Relaxed point defects in InGa3N4 (Cm)

Each is one defect in a periodic cell, named by the atoms that it adds and removes. Nearby atoms may have rearranged, and its site needn't be the most stable one. Unless it was free, the lattice is the bulk crystal's, which may come from another functional.

Cd in place of one Ga atom (CdGa26In9N36, charge -1), relaxed in r2SCAN:
72
Lattice="0 -9.7984 0 9.4126 0 5.0259 -8.6812 -4.8992 5.0246" pbc="T T T"
In 0.004 -6.53 0.003
In 0.005 -3.265 0.002
N -1.538 -6.551 1.447
N -1.537 -3.243 1.447
N -1.522 -9.797 1.458
Ga -1.352 -11.427 2.53
Ga 4.682 -9.798 2.539
Ga -1.352 -8.166 2.529
Ga 4.677 -6.531 2.532
Ga -1.364 -4.897 2.483
Ga 4.678 -3.265 2.533
Ga -4.601 -11.424 2.919
Ga 1.424 -9.8 2.912
Ga -4.601 -8.177 2.919
Ga 1.433 -6.534 2.87
Ga -4.614 -4.902 2.913
Ga 1.433 -3.266 2.871
N 0.443 -4.9 3.198
N -5.579 -13.053 3.502
N 0.42 -11.434 3.475
N -5.619 -9.801 3.473
N 6.449 -9.801 3.491
N 0.42 -8.166 3.475
N -5.58 -6.55 3.501
N 6.422 -6.516 3.511
N 6.423 -3.288 3.512
N -2.853 -11.413 3.719
N 3.173 -9.797 3.73
N -2.853 -8.179 3.718
N 3.17 -6.528 3.721
N -2.843 -4.896 3.719
N 3.171 -3.267 3.721
In -2.666 -13.052 5.015
In -2.628 -9.795 5.029
In 3.37 -8.158 5.019
In -2.667 -6.539 5.014
In 3.401 -4.897 5.022
In 3.37 -1.636 5.019
Cd 0.19 -4.903 5.435
Ga -5.842 -13.075 5.48
Ga 0.166 -11.419 5.499
Ga -5.849 -9.801 5.471
Ga 6.203 -9.8 5.485
Ga 0.165 -8.184 5.499
Ga -5.842 -6.527 5.48
Ga 6.196 -6.536 5.49
Ga 6.196 -3.265 5.491
N -6.782 -11.449 5.985
N 5.243 -11.428 6.025
N -0.77 -9.802 6.04
N -6.782 -8.152 5.986
N 5.244 -8.172 6.025
N -6.808 -4.902 6.018
N 5.276 -4.902 6.036
N -0.894 -12.882 6.094
N -0.895 -6.721 6.094
N -4.182 -13.068 6.503
N 1.862 -11.431 6.497
N -4.171 -9.797 6.485
N 1.861 -8.165 6.497
N -4.182 -6.527 6.503
N 2.067 -4.898 6.616
Ga 2.058 -13.056 7.582
Ga 2.023 -9.798 7.556
Ga 2.059 -6.54 7.581
Ga -1.239 -13.037 7.962
Ga -1.234 -9.802 7.951
Ga -1.24 -6.564 7.962
N 0.53 -13.055 8.756
N 0.524 -9.797 8.758
N 0.53 -6.538 8.754
In 0.73 -4.897 10.034

Cd in place of one Ga atom (CdGa26In9N36, charge +1, atomic moments summing to 1.6 μB), relaxed in r2SCAN:
72
Lattice="0 -9.7984 0 9.4126 0 5.0259 -8.6812 -4.8992 5.0246" pbc="T T T"
In 0.002 -6.525 0.006
In 0.002 -3.267 0.004
N -1.546 -6.551 1.445
N -1.546 -3.25 1.446
N -1.524 -9.8 1.46
Ga -1.348 -11.431 2.526
Ga 4.684 -9.8 2.541
Ga -1.35 -8.17 2.524
Ga 4.676 -6.53 2.532
Ga -1.361 -4.905 2.471
Ga 4.677 -3.271 2.533
Ga -4.601 -11.424 2.915
Ga 1.427 -9.802 2.908
Ga -4.602 -8.181 2.91
Ga 1.434 -6.546 2.864
Ga -4.609 -4.9 2.918
Ga 1.433 -3.258 2.869
N 0.438 -4.905 3.217
N -5.58 -13.057 3.497
N 0.419 -11.435 3.475
N -5.613 -9.801 3.473
N 6.451 -9.798 3.487
N 0.419 -8.167 3.474
N -5.581 -6.546 3.495
N 6.423 -6.512 3.506
N 6.426 -3.283 3.504
N -2.848 -11.418 3.722
N 3.174 -9.798 3.727
N -2.853 -8.177 3.717
N 3.166 -6.53 3.721
N -2.837 -4.898 3.721
N 3.168 -3.264 3.724
In -2.665 -13.058 5.015
In -2.641 -9.797 5.031
In 3.374 -8.164 5.017
In -2.67 -6.546 5.012
In 3.391 -4.899 5.007
In 3.375 -1.632 5.02
Cd 0.187 -4.897 5.421
Ga -5.843 -13.075 5.48
Ga 0.183 -11.401 5.486
Ga -5.85 -9.802 5.471
Ga 6.203 -9.799 5.485
Ga 0.182 -8.196 5.484
Ga -5.845 -6.526 5.481
Ga 6.188 -6.54 5.487
Ga 6.189 -3.258 5.487
N -6.784 -11.45 5.985
N 5.246 -11.426 6.026
N -0.78 -9.798 6.038
N -6.787 -8.155 5.989
N 5.244 -8.172 6.021
N -6.802 -4.902 6.018
N 5.253 -4.899 6.033
N -0.874 -12.881 6.099
N -0.879 -6.714 6.09
N -4.172 -13.068 6.499
N 1.862 -11.429 6.496
N -4.174 -9.798 6.487
N 1.862 -8.165 6.495
N -4.175 -6.53 6.5
N 2.035 -4.894 6.626
Ga 2.056 -13.035 7.603
Ga 2.029 -9.799 7.562
Ga 2.057 -6.563 7.597
Ga -1.241 -13.034 7.982
Ga -1.23 -9.799 7.954
Ga -1.237 -6.554 7.976
N 0.527 -13.055 8.762
N 0.526 -9.795 8.757
N 0.53 -6.532 8.76
In 0.734 -4.895 10.045

Cd in place of one Ga atom (CdGa26In9N36, atomic moments summing to 0.8 μB), relaxed in r2SCAN:
72
Lattice="0 -9.7984 0 9.4126 0 5.0259 -8.6812 -4.8992 5.0246" pbc="T T T"
In 0.003 -6.526 0.004
In 0.002 -3.266 0.004
N -1.543 -6.549 1.444
N -1.542 -3.247 1.449
N -1.523 -9.797 1.459
Ga -1.351 -11.426 2.527
Ga 4.682 -9.797 2.539
Ga -1.354 -8.166 2.525
Ga 4.675 -6.529 2.531
Ga -1.363 -4.9 2.476
Ga 4.676 -3.268 2.533
Ga -4.599 -11.426 2.918
Ga 1.426 -9.801 2.908
Ga -4.601 -8.181 2.912
Ga 1.433 -6.54 2.866
Ga -4.609 -4.903 2.919
Ga 1.433 -3.262 2.869
N 0.44 -4.902 3.209
N -5.579 -13.057 3.498
N 0.42 -11.434 3.474
N -5.615 -9.802 3.472
N 6.451 -9.8 3.487
N 0.418 -8.167 3.473
N -5.585 -6.549 3.495
N 6.422 -6.513 3.508
N 6.423 -3.287 3.51
N -2.849 -11.418 3.724
N 3.173 -9.798 3.728
N -2.854 -8.179 3.718
N 3.166 -6.528 3.721
N -2.838 -4.901 3.723
N 3.168 -3.266 3.724
In -2.664 -13.057 5.014
In -2.637 -9.796 5.029
In 3.373 -8.161 5.016
In -2.668 -6.544 5.013
In 3.395 -4.897 5.014
In 3.375 -1.631 5.019
Cd 0.189 -4.902 5.426
Ga -5.842 -13.075 5.48
Ga 0.18 -11.407 5.489
Ga -5.849 -9.802 5.47
Ga 6.203 -9.799 5.485
Ga 0.178 -8.193 5.487
Ga -5.844 -6.527 5.48
Ga 6.191 -6.539 5.488
Ga 6.192 -3.262 5.491
N -6.783 -11.45 5.984
N 5.246 -11.427 6.026
N -0.777 -9.8 6.039
N -6.784 -8.154 5.987
N 5.243 -8.172 6.022
N -6.804 -4.902 6.017
N 5.262 -4.901 6.038
N -0.877 -12.878 6.097
N -0.883 -6.723 6.094
N -4.174 -13.067 6.5
N 1.864 -11.429 6.496
N -4.173 -9.796 6.486
N 1.861 -8.165 6.494
N -4.178 -6.528 6.501
N 2.047 -4.895 6.623
Ga 2.057 -13.041 7.595
Ga 2.026 -9.797 7.56
Ga 2.052 -6.554 7.591
Ga -1.238 -13.035 7.975
Ga -1.231 -9.8 7.954
Ga -1.239 -6.562 7.972
N 0.529 -13.055 8.759
N 0.525 -9.795 8.758
N 0.528 -6.536 8.759
In 0.731 -4.895 10.04

Cd in place of one Ga atom (CdGa26In9N36, charge +3), loosely relaxed in r2SCAN:
72
Lattice="0 -9.7984 0 9.4126 0 5.0259 -8.6812 -4.8992 5.0246" pbc="T T T"
In -0.021 -6.503 0.028
In -0.02 -3.318 0.025
N 1.815 -9.805 1
N 1.825 -6.519 1.013
N 1.824 -3.303 1.014
N -1.463 -9.802 1.538
N -1.563 -6.524 1.46
N -1.565 -3.285 1.456
Ga 4.61 -6.531 2.504
Ga -1.386 -4.904 2.545
Ga 4.605 -3.278 2.506
Cd 3.811 -9.827 2.576
Ga -1.41 -8.084 2.569
Ga -1.412 -1.724 2.563
Ga 0.99 -9.801 2.745
Ga 1.424 -6.522 2.922
Ga -4.623 -4.908 2.911
Ga 1.424 -3.295 2.921
Ga -4.687 -11.474 2.977
Ga -4.684 -8.137 2.987
N -5.664 -9.807 3.487
N 5.89 -9.249 3.54
N 0.377 -8.147 3.466
N -5.665 -6.52 3.462
N 6.41 -6.502 3.467
N 0.395 -4.908 3.482
N -5.669 -3.294 3.458
N 6.401 -3.273 3.474
N 0.373 -1.662 3.458
N -2.909 -11.441 3.73
N -2.902 -8.167 3.733
N -2.881 -4.904 3.732
N 3.162 -6.605 3.77
N 3.158 -3.216 3.775
In -2.725 -13.088 5.044
In 3.359 -11.292 4.955
In -2.707 -9.804 5.025
In 3.351 -8.313 4.967
In -2.723 -6.518 5.048
In 3.355 -4.91 5.011
Ga -5.929 -13.006 5.42
Ga 0.179 -11.393 5.416
Ga 0.171 -8.206 5.434
Ga -5.926 -6.617 5.421
Ga -5.885 -9.808 5.493
Ga 6.175 -6.525 5.501
Ga 0.172 -4.905 5.464
Ga 6.172 -3.28 5.498
N -0.812 -9.802 6.005
N -0.788 -6.562 5.964
N 5.223 -4.904 6.015
N -0.787 -3.239 5.952
N 5.203 -11.441 6.053
Ga 6.122 -9.803 6.123
N 5.2 -8.161 6.065
N -4.283 -12.964 6.42
N 1.845 -11.415 6.439
N 1.84 -8.194 6.446
N -4.282 -6.654 6.418
N -4.217 -9.807 6.506
N 1.827 -4.909 6.475
Ga 2.047 -6.548 7.496
Ga 2.047 -3.269 7.486
Ga 1.989 -9.805 7.553
Ga -0.971 -12.584 7.76
Ga -1.007 -6.93 7.798
Ga -1.268 -9.778 7.928
N -1.958 -5.114 8.472
N 0.55 -13.028 8.728
N 0.474 -9.812 8.731
N 0.574 -6.597 8.741
In 0.645 -4.914 9.953

Cd in place of one Ga atom (CdGa26In9N36, charge +2, atomic moments summing to 0.7 μB), loosely relaxed in r2SCAN:
72
Lattice="0 -9.7984 0 9.4126 0 5.0259 -8.6812 -4.8992 5.0246" pbc="T T T"
N 1.83 -9.799 1.013
N 1.812 -6.519 1.004
N 1.813 -3.286 1.006
N -1.504 -9.797 1.511
N -1.57 -6.529 1.454
N -1.574 -3.274 1.453
Ga 4.621 -6.53 2.512
Ga -1.395 -4.901 2.53
Ga 4.619 -3.268 2.513
Cd 4.002 -9.796 2.635
Ga -1.429 -8.106 2.554
Ga -1.43 -1.694 2.55
Ga 1.038 -9.799 2.758
Ga 1.41 -6.525 2.908
Ga -4.632 -4.904 2.909
Ga 1.41 -3.281 2.91
Ga -4.689 -11.467 2.994
Ga -4.687 -8.134 2.999
N -5.676 -13.093 3.471
N 0.37 -11.445 3.452
N -5.671 -9.802 3.505
N 0.372 -8.155 3.458
N -5.677 -6.51 3.477
N 6.413 -6.546 3.463
N 0.393 -4.904 3.457
N 6.411 -3.257 3.466
N -2.908 -11.436 3.742
N -2.905 -8.165 3.745
N -2.886 -4.902 3.724
N 3.148 -6.594 3.761
N 3.148 -3.205 3.765
N 5.98 -9.731 3.955
In -2.711 -13.085 5.039
In 3.362 -11.295 4.965
In -2.71 -9.8 5.035
In 3.362 -8.294 4.971
In -2.71 -6.514 5.044
In 9.374 -6.506 5.031
In 3.353 -4.9 5.001
In 9.375 -3.298 5.034
Ga -5.919 -13.01 5.44
Ga 0.168 -11.391 5.431
Ga 0.165 -8.204 5.438
Ga -5.919 -6.591 5.444
Ga 0.17 -4.902 5.438
Ga -5.897 -9.801 5.502
Ga 6.161 -6.539 5.489
Ga 6.16 -3.269 5.488
N -0.766 -6.569 5.929
N -0.762 -3.229 5.912
N -0.814 -9.8 6.007
Ga 6.086 -9.802 5.983
N 5.22 -4.904 6.009
N 5.169 -11.467 6.104
N 5.168 -8.134 6.112
N -4.269 -12.955 6.42
N 1.846 -11.406 6.443
N 1.842 -8.19 6.447
N -4.269 -6.64 6.423
N -4.225 -9.798 6.514
N 1.826 -4.901 6.465
Ga 2.035 -6.537 7.499
Ga 2.037 -3.261 7.491
Ga 1.989 -9.799 7.557
Ga -1.072 -12.802 7.773
Ga -1.072 -6.793 7.796
Ga -1.271 -9.801 7.93
N -1.821 -4.9 8.155
N 0.549 -13.028 8.721
N 0.474 -9.8 8.731
N 0.553 -6.573 8.734
In 0.658 -4.899 9.97

Zn in place of one Ga atom (Ga26In9N36Zn, charge -1), loosely relaxed in r2SCAN:
72
Lattice="0 -9.7984 0 9.4126 0 5.0259 -8.6812 -4.8992 5.0246" pbc="T T T"
In 0.004 -6.53 0.001
N -1.524 -9.797 1.461
N -1.531 -6.537 1.456
N -1.53 -3.259 1.456
Ga -1.353 -11.431 2.529
Ga 4.681 -9.797 2.531
Ga -1.353 -8.163 2.529
Ga 4.678 -6.531 2.531
Ga -1.341 -4.898 2.525
Ga 4.678 -3.264 2.531
Ga -4.604 -11.435 2.92
Ga 1.424 -9.801 2.916
Ga -4.603 -8.167 2.92
Ga 1.418 -6.52 2.907
Ga -4.609 -4.901 2.914
Ga 1.418 -3.283 2.908
N 0.424 -4.902 3.391
N -5.606 -13.062 3.485
N 0.417 -11.433 3.475
N -5.615 -9.801 3.476
N 6.447 -9.8 3.484
N 0.418 -8.168 3.475
N -5.606 -6.54 3.485
N 6.438 -6.527 3.491
N 6.439 -3.275 3.49
N -2.853 -11.427 3.726
N 3.177 -9.797 3.728
N -2.853 -8.166 3.726
N 3.175 -6.53 3.721
N -2.853 -4.897 3.718
N 3.175 -3.265 3.722
In -2.636 -9.796 5.022
In -8.676 -8.164 5.026
In 3.375 -8.158 5.02
In -2.628 -6.525 5.023
In 3.357 -4.897 5.029
In -2.628 -3.268 5.023
In 3.375 -1.635 5.02
Ga -5.846 -13.069 5.478
Ga 0.166 -11.443 5.492
Ga -5.852 -9.801 5.479
Ga 6.206 -9.801 5.48
Ga 0.168 -8.158 5.493
Ga -5.846 -6.534 5.479
Ga 6.201 -6.531 5.483
Zn 0.175 -4.902 5.476
Ga 6.202 -3.272 5.483
N -0.803 -13.009 6.05
N -6.794 -11.44 6.011
N -0.769 -9.8 6.03
N -6.794 -8.163 6.011
N 5.252 -8.169 6.025
N -0.802 -6.59 6.05
N -6.803 -4.902 6.022
N 5.253 -4.902 6.023
N 5.252 -1.635 6.025
N -4.172 -13.065 6.489
N 1.86 -11.429 6.493
N -4.169 -9.797 6.485
N 1.861 -8.165 6.494
N -4.171 -6.53 6.489
N 1.91 -4.897 6.532
Ga 2.027 -13.073 7.554
Ga 2.026 -9.797 7.553
Ga 2.029 -6.519 7.553
Ga -1.224 -13.058 7.932
Ga -1.227 -9.801 7.943
Ga -1.224 -6.542 7.933
N 0.527 -13.057 8.76
N 0.528 -9.797 8.755
N 0.528 -6.536 8.759
In 0.734 -4.896 10.041

Zn in place of one Ga atom (Ga26In9N36Zn, charge +1), loosely relaxed in r2SCAN:
72
Lattice="0 -9.7984 0 9.4126 0 5.0259 -8.6812 -4.8992 5.0246" pbc="T T T"
In 0.018 -9.801 0.033
In 0.004 -6.532 0.015
In 0.001 -3.264 0.011
N 1.877 -6.54 1.013
N 1.878 -3.27 1.006
N -1.532 -9.801 1.48
N -1.529 -6.534 1.473
N -1.536 -3.272 1.466
Ga -1.356 -11.447 2.548
Ga 4.691 -9.806 2.539
Ga 4.682 -6.538 2.543
Ga -1.354 -4.905 2.54
Ga 4.68 -3.267 2.539
Ga -1.352 -8.171 2.556
Ga -4.619 -11.428 2.92
Zn 1.408 -9.798 2.929
Ga -4.616 -8.17 2.92
Ga 1.42 -6.546 2.931
Ga -4.61 -4.903 2.923
Ga 1.416 -3.258 2.92
N -5.616 -13.065 3.479
N -5.626 -9.802 3.486
N 6.457 -9.8 3.494
N 0.374 -8.115 3.522
N -5.612 -6.54 3.474
N 6.448 -6.535 3.492
N 0.412 -4.899 3.489
N 6.445 -3.268 3.489
N 0.368 -1.686 3.505
N -2.872 -11.427 3.734
N 3.21 -9.777 3.729
N -2.869 -8.163 3.737
N 3.177 -6.521 3.737
N -2.856 -4.895 3.736
N 3.173 -3.256 3.733
In -2.645 -13.064 5.03
In 3.365 -11.419 5.023
In -2.652 -9.797 5.032
In 3.374 -8.167 5.033
In -2.644 -6.533 5.03
In 3.377 -4.892 5.036
Ga -5.852 -13.075 5.493
Ga 0.166 -11.428 5.485
Ga -5.859 -9.805 5.492
Ga 6.206 -9.795 5.492
Ga 0.167 -8.154 5.491
Ga -5.849 -6.533 5.481
Ga 6.203 -6.534 5.494
Ga 0.172 -4.898 5.493
Ga 6.201 -3.267 5.486
N -0.779 -13.066 6.042
N 5.246 -11.43 6.026
N -0.781 -9.795 6.038
N 5.254 -8.163 6.034
N -0.781 -6.521 6.049
N -6.774 -4.911 5.982
N 5.252 -4.898 6.031
N -4.168 -13.061 6.496
N 1.849 -11.43 6.496
N -4.178 -9.801 6.501
N 1.849 -8.163 6.5
N -4.168 -6.538 6.494
N 1.854 -4.898 6.498
Ga 2.028 -13.07 7.568
Ga 2.02 -9.799 7.565
Ga 2.026 -6.534 7.569
Ga -1.222 -13.068 7.96
Ga -1.228 -9.8 7.952
Ga -1.223 -6.531 7.959
N 0.531 -13.064 8.771
N 0.523 -9.797 8.767
N 0.528 -6.525 8.769

Zn in place of one Ga atom (Ga26In9N36Zn, atomic moments summing to 0.8 μB), loosely relaxed in r2SCAN:
72
Lattice="0 -9.7984 0 9.4126 0 5.0259 -8.6812 -4.8992 5.0246" pbc="T T T"
In 0.004 -6.525 0.004
In 0.002 -3.26 0.004
N -1.525 -9.795 1.465
N -1.533 -6.533 1.458
N -1.532 -3.259 1.462
Ga -1.351 -11.428 2.532
Ga 4.679 -9.794 2.533
Ga -1.353 -8.161 2.53
Ga 4.679 -6.528 2.532
Ga -1.341 -4.9 2.526
Ga 4.679 -3.264 2.533
Ga -4.605 -11.433 2.921
Ga 1.425 -9.798 2.914
Ga -4.606 -8.165 2.915
Ga 1.421 -6.521 2.904
Ga -4.613 -4.898 2.915
Ga 1.419 -3.277 2.91
N 0.423 -4.902 3.399
N -5.607 -13.061 3.485
N 0.418 -11.43 3.477
N -5.613 -9.797 3.478
N 6.446 -9.795 3.484
N 0.418 -8.164 3.475
N -5.612 -6.537 3.482
N 6.44 -6.521 3.49
N 6.44 -3.27 3.49
N -2.852 -11.426 3.731
N 3.177 -9.793 3.73
N -2.855 -8.162 3.727
N 3.175 -6.524 3.723
N -2.855 -4.896 3.723
N 3.175 -3.26 3.726
In 3.378 -11.428 5.024
In -2.64 -9.793 5.026
In 3.377 -8.156 5.021
In -2.633 -6.527 5.026
In 3.356 -4.894 5.03
In -2.629 -3.268 5.027
Ga -5.848 -13.065 5.48
Ga 0.176 -11.436 5.488
Ga -5.852 -9.797 5.48
Ga 6.206 -9.796 5.482
Ga 0.174 -8.156 5.485
Ga -5.851 -6.529 5.481
Ga 6.2 -6.528 5.483
Zn 0.176 -4.896 5.467
Ga 6.201 -3.266 5.485
N -6.795 -11.436 6.011
N 5.254 -11.428 6.028
N -0.77 -9.795 6.029
N -6.798 -8.16 6.014
N 5.252 -8.164 6.024
N -0.801 -6.583 6.046
N -6.804 -4.898 6.022
N 5.25 -4.897 6.025
N -0.796 -13.008 6.052
N -4.171 -13.061 6.489
N 1.861 -11.424 6.495
N -4.17 -9.793 6.487
N 1.859 -8.161 6.493
N -4.174 -6.527 6.491
N 1.898 -4.89 6.53
Ga 2.025 -13.065 7.562
Ga 2.027 -9.794 7.558
Ga 2.022 -6.524 7.558
Ga -1.225 -13.054 7.94
Ga -1.225 -9.795 7.944
Ga -1.226 -6.533 7.937
N 0.525 -13.052 8.762
N 0.528 -9.791 8.757
N 0.524 -6.529 8.762
In 0.732 -14.689 10.046

Zn in place of one Ga atom (Ga26In9N36Zn, charge +3), loosely relaxed in r2SCAN:
72
Lattice="0 -9.7984 0 9.4126 0 5.0259 -8.6812 -4.8992 5.0246" pbc="T T T"
In -0.018 -6.482 0.032
N 1.827 -9.807 1.015
N 1.832 -6.522 1.019
N 1.805 -3.301 1.007
N -1.565 -6.522 1.464
N -1.571 -3.274 1.463
N -1.467 -9.796 1.551
Zn 4.094 -9.835 2.319
Ga 4.603 -6.537 2.521
Ga -1.394 -4.897 2.548
Ga 4.59 -3.276 2.507
Ga -1.404 -8.088 2.572
Ga -1.41 -1.709 2.572
Ga 1.069 -9.803 2.777
Ga 1.419 -6.517 2.929
Ga -4.634 -4.901 2.915
Ga 1.415 -3.289 2.921
Ga -4.685 -11.465 2.965
Ga -4.704 -8.137 2.979
N 6.043 -0.364 3.282
N -5.663 -13.084 3.476
N 0.38 -11.453 3.469
N -5.672 -9.805 3.486
N 0.386 -8.153 3.469
N -5.687 -6.516 3.463
N 6.399 -6.51 3.474
N 0.388 -4.904 3.486
N 6.387 -3.287 3.471
N -2.911 -11.442 3.744
N -2.915 -8.168 3.726
N -2.89 -4.897 3.741
N 3.155 -6.604 3.776
N 3.151 -3.199 3.772
N 6.605 -9.368 3.882
In 3.377 -11.232 4.886
In 3.352 -8.355 4.908
In -2.706 -9.799 5.028
In -2.74 -6.526 5.037
In 3.349 -4.899 5.009
In 9.371 -3.289 5.039
In -2.727 -13.08 5.056
Ga -5.928 -13.021 5.448
Ga 0.182 -11.4 5.433
Ga 0.177 -8.21 5.433
Ga -5.954 -6.605 5.427
Ga -5.894 -9.805 5.487
Ga 6.164 -6.517 5.507
Ga 0.161 -4.901 5.47
Ga 6.159 -3.263 5.508
N -0.797 -13.041 5.98
N -0.812 -9.804 6.007
N -0.805 -6.565 5.955
N 5.216 -4.894 6.02
N 5.196 -11.422 6.052
Ga 6.129 -9.78 6.082
N 5.18 -8.15 6.053
N 1.871 -11.407 6.414
N 1.851 -8.187 6.433
N -4.314 -6.626 6.424
N -4.279 -13.026 6.484
N -4.225 -9.811 6.505
N 1.822 -4.897 6.472
Ga 1.989 -9.801 7.538
Ga 2.025 -6.537 7.488
Ga 2.06 -3.251 7.478
Ga -1.001 -12.644 7.806
Ga -1.041 -6.949 7.776
Ga -1.269 -9.799 7.926
N 0.577 -13.005 8.728
N 0.474 -9.795 8.727
N 0.513 -6.551 8.729
In 0.658 -4.885 9.975

Zn in place of one Ga atom (Ga26In9N36Zn, charge +2, atomic moments summing to 0.7 μB), loosely relaxed in r2SCAN:
72
Lattice="0 -9.7984 0 9.4126 0 5.0259 -8.6812 -4.8992 5.0246" pbc="T T T"
In -0.023 -6.484 0.029
N 1.83 -9.806 1.017
N 1.829 -6.518 1.021
N 1.799 -3.296 1.004
N -1.569 -6.517 1.468
N -1.577 -3.264 1.463
N -1.476 -9.79 1.554
Zn 4.186 -9.845 2.332
Ga 4.613 -6.533 2.533
Ga -1.401 -4.889 2.549
Ga 4.601 -3.284 2.515
Ga -1.414 -11.482 2.567
Ga -1.404 -8.101 2.568
Ga 1.116 -9.808 2.802
Ga -4.673 -11.442 2.938
Ga 1.413 -6.514 2.931
Ga -4.638 -4.89 2.922
Ga 1.406 -3.283 2.921
Ga -4.696 -8.137 2.956
N -5.657 -13.068 3.475
N 0.376 -11.453 3.48
N -5.668 -9.798 3.487
N 0.391 -8.154 3.47
N -5.688 -6.51 3.467
N 6.397 -6.5 3.487
N 0.384 -4.898 3.487
N 6.394 -3.317 3.467
N -2.911 -11.444 3.746
N -2.913 -8.164 3.729
N -2.894 -4.892 3.748
N 3.149 -6.587 3.775
N 3.148 -3.198 3.768
N 6.632 -9.396 3.876
In 3.367 -11.215 4.879
In 3.351 -8.357 4.9
In -2.708 -9.798 5.025
In -2.737 -6.526 5.038
In 3.344 -4.889 5.02
In 9.359 -3.285 5.03
In -2.727 -13.073 5.065
Ga 0.177 -8.213 5.441
Ga -5.955 -6.595 5.427
Ga -5.925 -13.022 5.453
Ga 0.169 -11.423 5.464
Ga -5.896 -9.803 5.483
Ga 6.153 -6.506 5.504
Ga 0.146 -4.902 5.477
Ga 6.153 -3.246 5.492
Ga 6.159 -9.74 5.896
N -0.798 -6.578 5.949
N -0.808 -13.054 6.015
N 5.204 -11.396 6.03
N -0.812 -9.81 6.007
N 5.213 -4.874 6.029
N 5.168 -8.121 6.062
N 1.869 -11.412 6.422
N 1.85 -8.182 6.437
N -4.314 -6.638 6.422
N -4.278 -13.023 6.493
N -4.227 -9.813 6.502
N 1.813 -4.893 6.479
Ga 2.046 -13.043 7.498
Ga 1.995 -9.8 7.535
Ga 2.013 -6.538 7.497
Ga -1.1 -6.889 7.786
Ga -1.079 -12.774 7.883
Ga -1.261 -9.819 7.926
N -2.57 -5.376 8.236
N 0.579 -13.008 8.748
N 0.486 -9.797 8.726
N 0.495 -6.551 8.724
In 0.658 -4.891 9.988

Pd in place of one In atom (Ga27In8N36Pd, charge -1, atomic moments summing to 1.7 μB), loosely relaxed in r2SCAN:
72
Lattice="0 -9.7984 0 9.4126 0 5.0259 -8.6812 -4.8992 5.0246" pbc="T T T"
N 1.866 -6.521 0.995
N 1.981 -9.747 1.129
N -1.471 -9.788 1.426
N -1.521 -6.528 1.464
N -1.523 -3.259 1.46
Ga -1.34 -11.402 2.5
Ga 4.641 -9.79 2.525
Ga -1.341 -8.18 2.504
Ga 4.685 -6.528 2.53
Ga -1.35 -4.892 2.511
Ga 4.665 -3.262 2.522
Ga -4.603 -11.429 2.917
Ga -4.611 -8.166 2.913
Ga 1.422 -6.532 2.911
Ga -4.62 -4.894 2.912
Ga 1.416 -3.254 2.91
Ga 1.426 -9.783 2.959
N -5.622 -13.061 3.482
N 0.412 -11.426 3.491
N -5.621 -9.797 3.476
N 6.403 -9.806 3.458
N 0.41 -8.154 3.494
N -5.631 -6.528 3.48
N 6.453 -6.54 3.481
N 0.415 -4.894 3.47
N 6.427 -3.28 3.474
N -2.845 -11.417 3.719
N -2.854 -8.173 3.712
N 3.179 -6.535 3.723
N -2.861 -4.886 3.707
N 3.169 -3.25 3.725
N 3.183 -9.797 3.775
In 3.388 -11.433 5.048
In -2.649 -9.791 5.024
In 3.391 -8.156 5.039
In -2.674 -6.526 4.99
Pd -8.475 -5.031 5.034
In 3.387 -4.892 5.003
In -2.645 -3.258 5.007
Ga -5.854 -13.049 5.497
Ga 0.17 -11.438 5.488
Ga -5.878 -9.789 5.477
Ga 6.26 -9.797 5.458
Ga 0.164 -8.154 5.487
Ga -5.883 -6.499 5.5
Ga 6.214 -6.534 5.485
Ga 0.168 -4.902 5.471
Ga 6.21 -3.263 5.482
N 5.273 -11.426 6.029
N -0.775 -9.798 6.034
N -6.819 -8.154 6.017
N 5.27 -8.168 6.026
N -0.805 -6.526 5.987
N 5.253 -4.899 6.021
N -0.78 -3.272 6.02
N -4.155 -13.046 6.483
N 1.846 -11.442 6.508
N -4.187 -9.795 6.482
N 1.849 -8.167 6.493
N -4.174 -6.532 6.482
N 1.862 -4.899 6.456
Ga 2.011 -9.8 7.568
Ga 1.997 -6.51 7.553
Ga 2.003 -3.298 7.574
Ga -1.229 -13.106 7.947
Ga -1.278 -6.524 7.905
Ga -1.215 -9.803 7.956
N 0.446 -6.528 8.66
N 0.502 -13.162 8.759
N 0.53 -9.813 8.79
In 0.722 -11.52 10.031
In 0.714 -8.096 10.02
